Relaxed surfaces of Ni8Ga4Cu3Ge4 (Amm2)

Miller indices refer to the conventional cell with roughly a = 5.0 Å, b = 7.6 Å, c = 13.2 Å. A slab's termination, or an adsorbate's site, needn't be the most stable one. Unless it was free, the lattice is the bulk crystal's, which may come from another functional.

A (001) slab (6 Cu, 8 Ga, 8 Ge and 16 Ni atoms), relaxed in r2SCAN with the first 19 atoms held:
38
Lattice="4.9748 0 0 0 7.5938 0 0 0 25.9786" pbc="T T F"
Ga 0 1.908 6.056
Ga 0 5.686 6.056
Ni 1.244 0 6.633
Ni 3.731 0 6.633
Ni 1.272 3.797 6.605
Ni 3.703 3.797 6.605
Ge 2.487 1.786 7.499
Ge 2.487 5.807 7.499
Ga 0 0 8.617
Ga 0 3.797 8.594
Cu 2.487 3.797 8.755
Ni 1.256 1.88 9.818
Ni 3.719 1.88 9.818
Ni 1.256 5.714 9.818
Ni 3.719 5.714 9.818
Cu 0 0 10.932
Ge 2.487 0 10.877
Cu 0 3.797 10.93
Ge 2.487 3.797 11.078
Ga 0 1.892 12.396
Ga 0 5.702 12.396
Ni 1.289 0 13.1
Ni 3.686 0 13.1
Ni 1.261 3.797 13.139
Ni 3.713 3.797 13.139
Ge 2.487 2.058 14.197
Ge 2.487 5.536 14.197
Ga 0 0 15.179
Ga 0 3.797 15.163
Cu 2.487 0 15.279
Ni 1.247 1.886 16.429
Ni 3.728 1.886 16.429
Ni 1.247 5.708 16.429
Ni 3.728 5.708 16.429
Ge 2.487 3.797 17.174
Cu 0 3.797 17.506
Cu 0 0 17.618
Ge 2.487 0 17.669

A (001) slab (6 Cu, 8 Ga, 8 Ge and 16 Ni atoms), relaxed in r2SCAN with the first 19 atoms held:
38
Lattice="4.9748 0 0 0 7.5938 0 0 0 25.9786" pbc="T T F"
Ge 2.487 0 5.812
Cu 0 0 5.869
Cu 0 3.797 5.976
Ge 2.487 3.797 6.318
Ni 1.248 1.886 7.06
Ni 3.727 1.886 7.06
Ni 1.248 5.708 7.06
Ni 3.727 5.708 7.06
Cu 2.487 0 8.198
Ga 0 0 8.304
Ga 0 3.797 8.316
Ge 2.487 2.047 9.312
Ge 2.487 5.546 9.312
Ni 1.261 3.797 10.336
Ni 3.714 3.797 10.336
Ni 1.297 0 10.38
Ni 3.678 0 10.38
Ga 0 1.891 11.078
Ga 0 5.702 11.078
Ge 2.487 3.797 12.401
Cu 0 0 12.53
Cu 0 3.797 12.537
Ge 2.487 0 12.623
Ni 1.252 1.869 13.723
Ni 3.723 1.869 13.723
Ni 1.252 5.725 13.723
Ni 3.723 5.725 13.723
Cu 2.487 3.797 14.729
Ga 0 0 14.871
Ga 0 3.797 14.889
Ge 2.487 1.789 16.003
Ge 2.487 5.805 16.003
Ni 1.244 0 16.863
Ni 3.731 0 16.863
Ni 1.271 3.797 16.884
Ni 3.703 3.797 16.884
Ga 0 1.908 17.436
Ga 0 5.685 17.436

A (001) slab with H added as an adsorbate (12 Cu, 16 Ga, 16 Ge, 1 H and 32 Ni atoms), relaxed in r2SCAN with the first 38 atoms held:
77
Lattice="4.9748 7.5938 0 -4.9748 7.5938 0 0 0 25.9786" pbc="T T F"
Ga 0 1.908 6.056
Ga 0 5.686 6.056
Ga 0 9.501 6.056
Ga 0 13.28 6.056
Ni -1.272 3.797 6.605
Ni 1.272 3.797 6.605
Ni -3.731 7.594 6.633
Ni -1.244 7.594 6.633
Ni 1.244 7.594 6.633
Ni 3.731 7.594 6.633
Ni -1.272 11.391 6.605
Ni 1.272 11.391 6.605
Ge -2.487 5.807 7.499
Ge 2.487 5.807 7.499
Ge -2.487 9.38 7.499
Ge 2.487 9.38 7.499
Ga 0 0 8.617
Ga 0 3.797 8.594
Ga 0 7.594 8.617
Ga 0 11.391 8.594
Cu -2.487 3.797 8.755
Cu 2.487 3.797 8.755
Ni -3.719 5.714 9.818
Ni -1.256 5.714 9.818
Ni 1.256 5.714 9.818
Ni 3.719 5.714 9.818
Ni -3.719 9.474 9.818
Ni -1.256 9.474 9.818
Ni 1.256 9.474 9.818
Ni 3.719 9.474 9.818
Cu 0 0 10.932
Cu 0 3.797 10.93
Ge -2.487 7.594 10.877
Cu 0 7.594 10.932
Ge 2.487 7.594 10.877
Cu 0 11.391 10.93
Ge -2.487 3.797 11.078
Ge 2.487 3.797 11.078
Ga -0.003 1.892 12.402
Ga 0 5.703 12.395
Ga 0.001 9.486 12.401
Ga -0.001 13.293 12.397
Ni -1.264 3.797 13.136
Ni 1.263 3.795 13.135
Ni -3.686 7.593 13.098
Ni -1.288 7.594 13.108
Ni 1.287 7.593 13.108
Ni 3.685 7.592 13.097
Ni -1.262 11.39 13.143
Ni 1.261 11.391 13.143
Ge -2.491 5.554 14.174
Ge 2.488 5.554 14.173
Ge -2.489 9.64 14.178
Ge 2.488 9.641 14.179
Ga 0.001 3.833 15.141
Ga -0.001 7.599 15.183
Ga -0.002 11.372 15.162
Ga 0 15.155 15.165
Cu -2.498 7.603 15.29
Cu 2.497 7.603 15.289
Ni -3.729 5.709 16.426
Ni -1.249 5.695 16.423
Ni 1.247 5.697 16.422
Ni 3.726 5.71 16.427
Ni -1.252 9.473 16.444
Ni 1.249 9.473 16.443
Ni -3.715 9.462 16.503
Ni 3.712 9.461 16.504
Ge -2.466 11.402 17.149
Ge 2.463 11.401 17.149
Cu -0.002 3.822 17.494
Cu -0.002 11.389 17.507
H -0.004 1.901 17.592
Cu -0.002 7.58 17.625
Cu 0 15.128 17.629
Ge -2.462 7.526 17.675
Ge 2.46 7.526 17.674

A (001) slab with H added as an adsorbate (12 Cu, 16 Ga, 16 Ge, 1 H and 32 Ni atoms), relaxed in r2SCAN with the first 38 atoms held:
77
Lattice="4.9748 7.5938 0 -4.9748 7.5938 0 0 0 25.9786" pbc="T T F"
Ge -2.487 7.594 5.812
Ge 2.487 7.594 5.812
Cu 0 0 5.869
Cu 0 7.594 5.869
Cu 0 3.797 5.976
Cu 0 11.391 5.976
Ge -2.487 3.797 6.318
Ge 2.487 3.797 6.318
Ni -3.727 5.708 7.06
Ni -1.248 5.708 7.06
Ni 1.248 5.708 7.06
Ni 3.727 5.708 7.06
Ni -3.727 9.48 7.06
Ni -1.248 9.48 7.06
Ni 1.248 9.48 7.06
Ni 3.727 9.48 7.06
Cu -2.487 7.594 8.198
Cu 2.487 7.594 8.198
Ga 0 0 8.304
Ga 0 3.797 8.316
Ga 0 7.594 8.304
Ga 0 11.391 8.316
Ge -2.487 5.546 9.312
Ge 2.487 5.546 9.312
Ge -2.487 9.641 9.312
Ge 2.487 9.641 9.312
Ni -1.261 3.797 10.336
Ni 1.261 3.797 10.336
Ni -1.261 11.391 10.336
Ni 1.261 11.391 10.336
Ni -3.678 7.594 10.38
Ni -1.297 7.594 10.38
Ni 1.297 7.594 10.38
Ni 3.678 7.594 10.38
Ga 0 1.891 11.078
Ga 0 5.702 11.078
Ga 0 9.485 11.078
Ga 0 13.296 11.078
Ge -2.487 3.797 12.403
Ge 2.487 3.797 12.407
Cu 0 0 12.526
Cu -0.004 3.797 12.548
Cu 0 7.594 12.526
Cu 0.004 11.391 12.548
Ge -2.487 7.586 12.621
Ge 2.487 7.602 12.621
Ni -3.722 5.723 13.719
Ni -1.252 5.723 13.719
Ni 1.255 5.718 13.693
Ni 3.72 5.718 13.693
Ni -3.72 9.469 13.693
Ni -1.255 9.469 13.693
Ni 1.252 9.465 13.719
Ni 3.722 9.465 13.719
Cu -2.487 3.797 14.725
Cu 2.487 3.797 14.749
Ga 0 0 14.861
Ga 0.017 3.797 14.911
Ga 0 7.594 14.861
Ga -0.017 11.391 14.911
Ge 2.487 5.85 15.926
Ge -2.487 9.338 15.926
Ge -2.487 5.804 16.001
Ge 2.487 9.384 16.001
Ni -1.27 3.797 16.88
Ni -3.732 7.593 16.85
Ni -1.243 7.593 16.85
Ni 1.243 7.595 16.85
Ni 3.732 7.595 16.85
Ni 1.27 11.391 16.88
Ni 1.291 3.797 16.97
Ni -1.291 11.391 16.97
Ga 0.006 1.908 17.445
Ga 0.006 5.686 17.445
Ga -0.006 9.501 17.445
Ga -0.006 13.28 17.445
H 2.487 3.797 18.053

A (001) slab with CH3 added as an adsorbate (1 C, 12 Cu, 16 Ga, 16 Ge, 3 H and 32 Ni atoms), relaxed in r2SCAN with the first 38 atoms held:
80
Lattice="4.9748 7.5938 0 -4.9748 7.5938 0 0 0 25.9786" pbc="T T F"
Ga 0 1.908 6.056
Ga 0 5.686 6.056
Ga 0 9.501 6.056
Ga 0 13.28 6.056
Ni -1.272 3.797 6.605
Ni 1.272 3.797 6.605
Ni -3.731 7.594 6.633
Ni -1.244 7.594 6.633
Ni 1.244 7.594 6.633
Ni 3.731 7.594 6.633
Ni -1.272 11.391 6.605
Ni 1.272 11.391 6.605
Ge -2.487 5.807 7.499
Ge 2.487 5.807 7.499
Ge -2.487 9.38 7.499
Ge 2.487 9.38 7.499
Ga 0 0 8.617
Ga 0 3.797 8.594
Ga 0 7.594 8.617
Ga 0 11.391 8.594
Cu -2.487 3.797 8.755
Cu 2.487 3.797 8.755
Ni -3.719 5.714 9.818
Ni -1.256 5.714 9.818
Ni 1.256 5.714 9.818
Ni 3.719 5.714 9.818
Ni -3.719 9.474 9.818
Ni -1.256 9.474 9.818
Ni 1.256 9.474 9.818
Ni 3.719 9.474 9.818
Cu 0 0 10.932
Cu 0 3.797 10.93
Ge -2.487 7.594 10.877
Cu 0 7.594 10.932
Ge 2.487 7.594 10.877
Cu 0 11.391 10.93
Ge -2.487 3.797 11.078
Ge 2.487 3.797 11.078
Ga 0.006 1.893 12.398
Ga 0.006 5.701 12.398
Ga -0.005 9.487 12.398
Ga -0.005 13.295 12.398
Ni -1.263 3.797 13.13
Ni -3.686 7.591 13.097
Ni -1.287 7.591 13.098
Ni 1.289 7.597 13.097
Ni 3.688 7.597 13.098
Ni 1.262 11.391 13.134
Ni 1.265 3.797 13.155
Ni -1.265 11.391 13.154
Ge -2.487 5.543 14.185
Ge 2.488 5.541 14.199
Ge -2.487 9.646 14.199
Ge 2.488 9.644 14.185
Ga 0.001 0.003 15.185
Ga -0.014 3.797 15.156
Ga 0.001 7.591 15.185
Ga 0.007 11.391 15.16
Cu -2.487 7.6 15.275
Cu 2.487 7.587 15.275
Ni 1.254 1.913 16.443
Ni -3.722 5.719 16.417
Ni -1.25 5.721 16.42
Ni 1.254 5.681 16.443
Ni -1.25 9.504 16.438
Ni 1.253 9.468 16.417
Ni 3.725 9.467 16.42
Ni -1.25 13.278 16.438
Ge -2.484 3.797 17.154
Ge -2.481 11.391 17.445
Cu -0.046 3.797 17.476
Cu 0.056 11.391 17.479
Ge 2.489 7.525 17.649
Cu -4.972 7.593 17.616
Cu 0.002 7.595 17.616
Ge -2.485 7.663 17.649
C -2.404 11.391 19.45
H 2.076 4.692 19.826
H -2.899 10.496 19.826
H -1.369 11.391 19.801

A (001) slab with CH3 added as an adsorbate (1 C, 12 Cu, 16 Ga, 16 Ge, 3 H and 32 Ni atoms), relaxed in r2SCAN with the first 38 atoms held:
80
Lattice="4.9748 7.5938 0 -4.9748 7.5938 0 0 0 25.9786" pbc="T T F"
Ge -2.487 7.594 5.812
Ge 2.487 7.594 5.812
Cu 0 0 5.869
Cu 0 7.594 5.869
Cu 0 3.797 5.976
Cu 0 11.391 5.976
Ge -2.487 3.797 6.318
Ge 2.487 3.797 6.318
Ni -3.727 5.708 7.06
Ni -1.248 5.708 7.06
Ni 1.248 5.708 7.06
Ni 3.727 5.708 7.06
Ni -3.727 9.48 7.06
Ni -1.248 9.48 7.06
Ni 1.248 9.48 7.06
Ni 3.727 9.48 7.06
Cu -2.487 7.594 8.198
Cu 2.487 7.594 8.198
Ga 0 0 8.304
Ga 0 3.797 8.316
Ga 0 7.594 8.304
Ga 0 11.391 8.316
Ge -2.487 5.546 9.312
Ge 2.487 5.546 9.312
Ge -2.487 9.641 9.312
Ge 2.487 9.641 9.312
Ni -1.261 3.797 10.336
Ni 1.261 3.797 10.336
Ni -1.261 11.391 10.336
Ni 1.261 11.391 10.336
Ni -3.678 7.594 10.38
Ni -1.297 7.594 10.38
Ni 1.297 7.594 10.38
Ni 3.678 7.594 10.38
Ga 0 1.891 11.078
Ga 0 5.702 11.078
Ga 0 9.485 11.078
Ga 0 13.296 11.078
Ge -2.487 3.796 12.399
Ge -2.485 11.39 12.414
Cu -4.973 7.593 12.521
Cu 0.002 7.594 12.521
Cu -0.006 3.797 12.555
Ge -2.484 7.58 12.624
Ge 2.491 7.607 12.624
Cu 0.001 11.391 12.552
Ni -3.716 5.716 13.704
Ni -1.244 5.725 13.726
Ni 1.263 5.709 13.678
Ni 3.721 5.719 13.69
Ni -3.712 9.478 13.678
Ni -1.254 9.467 13.69
Ni 1.259 9.47 13.704
Ni 3.731 9.461 13.726
Cu -2.477 3.795 14.718
Ga -4.956 7.594 14.847
Ga 0.02 7.592 14.848
Cu -2.472 11.39 14.77
Ga 0.045 3.796 14.931
Ga -0.02 11.389 14.922
Ge 2.474 5.83 15.934
Ge -2.501 9.353 15.931
Ge -2.483 5.811 15.985
Ge 2.491 9.372 15.986
Ni -3.727 7.605 16.84
Ni -1.247 7.619 16.822
Ni 1.247 7.578 16.842
Ni 3.728 7.564 16.823
Ni -1.275 3.794 16.869
Ni 1.287 11.388 16.871
Ni 1.287 3.795 17.038
Ni -1.301 11.387 17.037
Ga -0.045 1.883 17.397
Ga -0.047 5.706 17.399
Ga 0.028 9.497 17.401
Ga 0.03 13.28 17.398
C -2.355 11.392 18.764
H 1.507 3.793 18.905
H 2.941 4.694 19.295
H -2.027 10.502 19.301
